Relaxed crystal structures

Mn16GeSi15O48 (P1), relaxed in PBE0:
{"group": "P1", "cell": {"a": 10.724, "b": 9.946, "c": 10.728, "alpha": 80.44, "beta": 120.22, "gamma": 80.57}, "sites": [["Mn", "1a", 0.6759, 0, 0.5741], ["Mn", "1a", 0.3233, -0.0036, 0.4253], ["Mn", "1a", 0.9961, -0.0046, 0.2492], ["Mn", "1a", 0.0034, -0.0076, 0.7413], ["Mn", "1a", 0.4423, 0.4973, 0.8354], ["Mn", "1a", 0.089, 0.4937, 0.692], ["Mn", "1a", 0.7614, 0.4924, 0.5166], ["Mn", "1a", 0.768, 0.4982, 1.01], ["Mn", "1a", 0.1773, -0.0049, 0.0696], ["Mn", "1a", 0.8241, -0.004, 0.9252], ["Mn", "1a", 0.4945, -0.0055, 0.7503], ["Mn", "1a", 0.4981, 0.0001, 0.2427], ["Mn", "1a", 0.9425, 0.4957, 0.3346], ["Mn", "1a", 0.5873, 0.4977, 0.1893], ["Mn", "1a", 0.2624, 0.4993, 0.0158], ["Mn", "1a", 0.2687, 0.4995, 0.5107], ["Ge", "1a", 0.841, 0.7975, 0.4248], ["Si", "1a", 0.1941, 0.2015, 0.605], ["Si", "1a", 0.8579, 0.2004, 0.4411], ["Si", "1a", 0.1787, 0.7978, 0.5914], ["Si", "1a", 0.571, 0.2927, 0.6552], ["Si", "1a", 0.9276, 0.6968, 0.8414], ["Si", "1a", 0.5934, 0.6975, 0.6751], ["Si", "1a", 0.9081, 0.2899, 0.8193], ["Si", "1a", 0.3428, 0.797, 0.9219], ["Si", "1a", 0.6942, 0.2009, 0.1054], ["Si", "1a", 0.3579, 0.2018, 0.9409], ["Si", "1a", 0.6748, 0.7974, 0.085], ["Si", "1a", 0.071, 0.2918, 0.1545], ["Si", "1a", 0.4279, 0.6976, 0.341], ["Si", "1a", 0.0941, 0.6968, 0.1754], ["Si", "1a", 0.4058, 0.2941, 0.319], ["O", "1a", 0.14, 0.3739, 0.5484], ["O", "1a", 0.8938, 0.6125, 0.4797], ["O", "1a", 0.2307, 0.6251, 0.6373], ["O", "1a", 0.7998, 0.3728, 0.3847], ["O", "1a", 0.6943, 0.8816, 0.4339], ["O", "1a", 0.2989, 0.1253, 0.5559], ["O", "1a", 0.8085, 0.1254, 0.5464], ["O", "1a", 0.1843, 0.8777, 0.4525], ["O", "1a", 1.0008, 0.8512, 0.5416], ["O", "1a", 0.044, 0.1455, 0.5488], ["O", "1a", 0.8022, 0.143, 0.2918], ["O", "1a", 0.2863, 0.8459, 0.7419], ["O", "1a", 0.8776, 0.8696, 0.7844], ["O", "1a", 0.6252, 0.1201, 0.712], ["O", "1a", 0.9639, 0.1173, 0.8735], ["O", "1a", 0.5357, 0.8703, 0.6245], ["O", "1a", 0.4661, 0.3692, 0.7041], ["O", "1a", 0.06, 0.6158, 0.8271], ["O", "1a", 0.5799, 0.6162, 0.8081], ["O", "1a", 0.9569, 0.3653, 0.7136], ["O", "1a", 0.7219, 0.3478, 0.7114], ["O", "1a", 0.7757, 0.6476, 0.741], ["O", "1a", 0.4931, 0.648, 0.5232], ["O", "1a", 0.9651, 0.347, 0.9685], ["O", "1a", 0.6391, 0.3736, 0.0495], ["O", "1a", 0.39, 0.6242, 0.9775], ["O", "1a", 0.7305, 0.6244, 0.137], ["O", "1a", 0.3021, 0.3744, 0.8867], ["O", "1a", 0.2068, 0.8776, 0.9312], ["O", "1a", 0.7988, 0.126, 0.0554], ["O", "1a", 0.3068, 0.127, 0.0448], ["O", "1a", 0.6858, 0.8756, 0.9492], ["O", "1a", 0.4937, 0.8465, 1.0244], ["O", "1a", 0.5437, 0.1453, 0.049], ["O", "1a", 0.3018, 0.1455, 0.7912], ["O", "1a", 0.7774, 0.8532, 0.2312], ["O", "1a", 0.3753, 0.8705, 0.283], ["O", "1a", 0.1265, 0.1193, 0.2117], ["O", "1a", 0.4621, 0.1216, 0.3742], ["O", "1a", 0.0373, 0.8698, 0.1245], ["O", "1a", 0.9646, 0.3679, 0.2022], ["O", "1a", 0.5616, 0.6172, 0.328], ["O", "1a", 0.08, 0.6167, 0.3083], ["O", "1a", 0.4546, 0.3699, 0.2132], ["O", "1a", 0.22, 0.3498, 0.2121], ["O", "1a", 0.2764, 0.6473, 0.2408], ["O", "1a", -0.0061, 0.6471, 0.0238], ["O", "1a", 0.464, 0.3499, 0.4692]]}

Mn16Si15O44(PO4) (P1), relaxed in r2SCAN+U:
{"group": "P1", "cell": {"a": 10.679, "b": 9.901, "c": 10.7, "alpha": 80.86, "beta": 120.45, "gamma": 81.11}, "sites": [["Mn", "1a", 0.6759, 0, 0.5741], ["Mn", "1a", 0.3243, -0.0057, 0.4225], ["Mn", "1a", 0.9968, 0.003, 0.2469], ["Mn", "1a", 0.0095, -0.0013, 0.7407], ["Mn", "1a", 0.4116, 0.4939, 0.8047], ["Mn", "1a", 0.0612, 0.4898, 0.6583], ["Mn", "1a", 0.719, 0.4811, 0.4855], ["Mn", "1a", 0.7411, 0.4895, 0.9688], ["Mn", "1a", 0.1774, -0.006, 0.0687], ["Mn", "1a", 0.8263, -0.0049, 0.9207], ["Mn", "1a", 0.4959, -0.0003, 0.7536], ["Mn", "1a", 0.5035, 0.0067, 0.2393], ["Mn", "1a", 0.9152, 0.4865, 0.3012], ["Mn", "1a", 0.5613, 0.4935, 0.1555], ["Mn", "1a", 0.2284, 0.4911, -0.0145], ["Mn", "1a", 0.2405, 0.4924, 0.4721], ["P", "1a", 0.8095, 0.7862, 0.3883], ["Si", "1a", 0.1603, 0.1939, 0.57], ["Si", "1a", 0.8259, 0.1932, 0.404], ["Si", "1a", 0.1457, 0.7872, 0.5548], ["Si", "1a", 0.5779, 0.2966, 0.657], ["Si", "1a", 0.9305, 0.6998, 0.8362], ["Si", "1a", 0.5926, 0.7012, 0.6743], ["Si", "1a", 0.9127, 0.2954, 0.8213], ["Si", "1a", 0.3096, 0.7876, 0.8924], ["Si", "1a", 0.6604, 0.1944, 0.0693], ["Si", "1a", 0.3258, 0.1944, 0.9041], ["Si", "1a", 0.6488, 0.7847, 0.053], ["Si", "1a", 0.0802, 0.295, 0.1545], ["Si", "1a", 0.4312, 0.7016, 0.3367], ["Si", "1a", 0.0931, 0.7004, 0.1735], ["Si", "1a", 0.4139, 0.2965, 0.3226], ["O", "1a", 0.1111, 0.3672, 0.5165], ["O", "1a", 0.8569, 0.6239, 0.4402], ["O", "1a", 0.1961, 0.6157, 0.6037], ["O", "1a", 0.7737, 0.3662, 0.3575], ["O", "1a", 0.7064, 0.8592, 0.4303], ["O", "1a", 0.2958, 0.1156, 0.5585], ["O", "1a", 0.8135, 0.1126, 0.5382], ["O", "1a", 0.1853, 0.8674, 0.4432], ["O", "1a", 0.9534, 0.8418, 0.4517], ["O", "1a", 0.0082, 0.1419, 0.4656], ["O", "1a", 0.7213, 0.1419, 0.2515], ["O", "1a", 0.2049, 0.8455, 0.7046], ["O", "1a", 0.876, 0.8725, 0.7797], ["O", "1a", 0.6249, 0.1237, 0.7094], ["O", "1a", 0.9642, 0.1227, 0.868], ["O", "1a", 0.5391, 0.874, 0.6202], ["O", "1a", 0.4411, 0.3755, 0.6658], ["O", "1a", 0.0334, 0.6239, 0.7846], ["O", "1a", 0.5404, 0.6268, 0.7777], ["O", "1a", 0.9202, 0.3747, 0.683], ["O", "1a", 0.7307, 0.3474, 0.7628], ["O", "1a", 0.7794, 0.6422, 0.7836], ["O", "1a", 0.5389, 0.6433, 0.5236], ["O", "1a", 1.0206, 0.3464, 0.9727], ["O", "1a", 0.613, 0.367, 0.0162], ["O", "1a", 0.3611, 0.6154, 0.9441], ["O", "1a", 0.7032, 0.6133, 0.1068], ["O", "1a", 0.2734, 0.3672, 0.8565], ["O", "1a", 0.2019, 0.864, 0.9385], ["O", "1a", 0.7949, 0.1161, 0.0564], ["O", "1a", 0.3118, 0.1175, 0.0383], ["O", "1a", 0.6941, 0.8653, 0.947], ["O", "1a", 0.4631, 0.8438, 0.9571], ["O", "1a", 0.5082, 0.1418, -0.034], ["O", "1a", 0.2213, 0.1428, 0.7521], ["O", "1a", 0.7209, 0.8402, 0.2112], ["O", "1a", 0.3796, 0.8743, 0.2838], ["O", "1a", 0.1288, 0.1221, 0.2079], ["O", "1a", 0.468, 0.1231, 0.3722], ["O", "1a", 0.0383, 0.873, 0.1198], ["O", "1a", 0.9426, 0.3716, 0.1635], ["O", "1a", 0.536, 0.625, 0.2871], ["O", "1a", 0.0418, 0.6241, 0.2773], ["O", "1a", 0.4248, 0.3737, 0.1866], ["O", "1a", 0.2318, 0.3466, 0.2618], ["O", "1a", 0.28, 0.6441, 0.2822], ["O", "1a", 0.0394, 0.6427, 0.0229], ["O", "1a", 0.5215, 0.3475, 0.4753]]}

Mn16Si15O45(CO3) (P1), relaxed in r2SCAN+U:
{"group": "P1", "cell": {"a": 10.562, "b": 9.881, "c": 10.656, "alpha": 80.72, "beta": 119.27, "gamma": 80.45}, "sites": [["Mn", "1a", 0.6759, 0, 0.5741], ["Mn", "1a", 0.3229, -0.0051, 0.4206], ["Mn", "1a", 0.989, 0.0028, 0.2452], ["Mn", "1a", 0.01, -0.0031, 0.7411], ["Mn", "1a", 0.4162, 0.4926, 0.8101], ["Mn", "1a", 0.0711, 0.4855, 0.6682], ["Mn", "1a", 0.7287, 0.4941, 0.4944], ["Mn", "1a", 0.7443, 0.5073, 0.9815], ["Mn", "1a", 0.1826, -0.002, 0.0732], ["Mn", "1a", 0.8257, -0.0031, 0.922], ["Mn", "1a", 0.4953, -0.0088, 0.7573], ["Mn", "1a", 0.5269, -0.0198, 0.2395], ["Mn", "1a", 0.9124, 0.501, 0.3062], ["Mn", "1a", 0.566, 0.4993, 0.16], ["Mn", "1a", 0.2358, 0.4943, -0.0055], ["Mn", "1a", 0.2438, 0.4974, 0.4749], ["C", "1a", 0.8436, 0.7677, 0.4711], ["Si", "1a", 0.1661, 0.1982, 0.5747], ["Si", "1a", 0.8306, 0.1998, 0.4105], ["Si", "1a", 0.1349, 0.7876, 0.5582], ["Si", "1a", 0.574, 0.2933, 0.6531], ["Si", "1a", 0.9323, 0.7, 0.8417], ["Si", "1a", 0.5939, 0.699, 0.6769], ["Si", "1a", 0.9105, 0.2943, 0.8205], ["Si", "1a", 0.3083, 0.7916, 0.8893], ["Si", "1a", 0.6665, 0.2018, 0.0739], ["Si", "1a", 0.3334, 0.196, 0.9117], ["Si", "1a", 0.641, 0.8037, 0.0567], ["Si", "1a", 0.0759, 0.2958, 0.1545], ["Si", "1a", 0.4321, 0.6991, 0.3418], ["Si", "1a", 0.0927, 0.7029, 0.1767], ["Si", "1a", 0.4163, 0.2885, 0.3188], ["O", "1a", 0.1133, 0.3723, 0.5181], ["O", "1a", 0.867, 0.6369, 0.4682], ["O", "1a", 0.2001, 0.6163, 0.6099], ["O", "1a", 0.7793, 0.3739, 0.3654], ["O", "1a", 0.7324, 0.8326, 0.4736], ["O", "1a", 0.2994, 0.1173, 0.5581], ["O", "1a", 0.8122, 0.1186, 0.5413], ["O", "1a", 0.1681, 0.8722, 0.4418], ["O", "1a", 0.9448, 0.8356, 0.4789], ["O", "1a", 0.0147, 0.1454, 0.4783], ["O", "1a", 0.7348, 0.1501, 0.2572], ["O", "1a", 0.1917, 0.8493, 0.7045], ["O", "1a", 0.8778, 0.8729, 0.7831], ["O", "1a", 0.6234, 0.1201, 0.7101], ["O", "1a", 0.9676, 0.1213, 0.8697], ["O", "1a", 0.5355, 0.8719, 0.6196], ["O", "1a", 0.4394, 0.3756, 0.6671], ["O", "1a", 0.0411, 0.6222, 0.7945], ["O", "1a", 0.5431, 0.6254, 0.7831], ["O", "1a", 0.9268, 0.3743, 0.6875], ["O", "1a", 0.7256, 0.3459, 0.7503], ["O", "1a", 0.7811, 0.6419, 0.7848], ["O", "1a", 0.5381, 0.6389, 0.528], ["O", "1a", 1.0091, 0.3458, 0.9718], ["O", "1a", 0.6182, 0.3755, 0.0218], ["O", "1a", 0.3639, 0.6188, 0.9475], ["O", "1a", 0.702, 0.6276, 0.114], ["O", "1a", 0.2766, 0.3696, 0.8651], ["O", "1a", 0.2061, 0.8666, 0.9447], ["O", "1a", 0.7995, 0.126, 0.0542], ["O", "1a", 0.3209, 0.1143, 0.0455], ["O", "1a", 0.7007, 0.866, 0.9515], ["O", "1a", 0.454, 0.8513, 0.9241], ["O", "1a", 0.5147, 0.1534, -0.0313], ["O", "1a", 0.2321, 0.1485, 0.7575], ["O", "1a", 0.6635, 0.8742, 0.1866], ["O", "1a", 0.3824, 0.8717, 0.2892], ["O", "1a", 0.125, 0.1223, 0.2112], ["O", "1a", 0.474, 0.1147, 0.3662], ["O", "1a", 0.0403, 0.8754, 0.122], ["O", "1a", 0.9438, 0.3792, 0.1714], ["O", "1a", 0.5398, 0.6211, 0.2942], ["O", "1a", 0.0432, 0.6288, 0.2843], ["O", "1a", 0.4326, 0.3718, 0.1879], ["O", "1a", 0.2315, 0.3428, 0.2525], ["O", "1a", 0.2801, 0.6427, 0.2854], ["O", "1a", 0.0367, 0.6432, 0.0277], ["O", "1a", 0.5116, 0.3409, 0.4711]]}
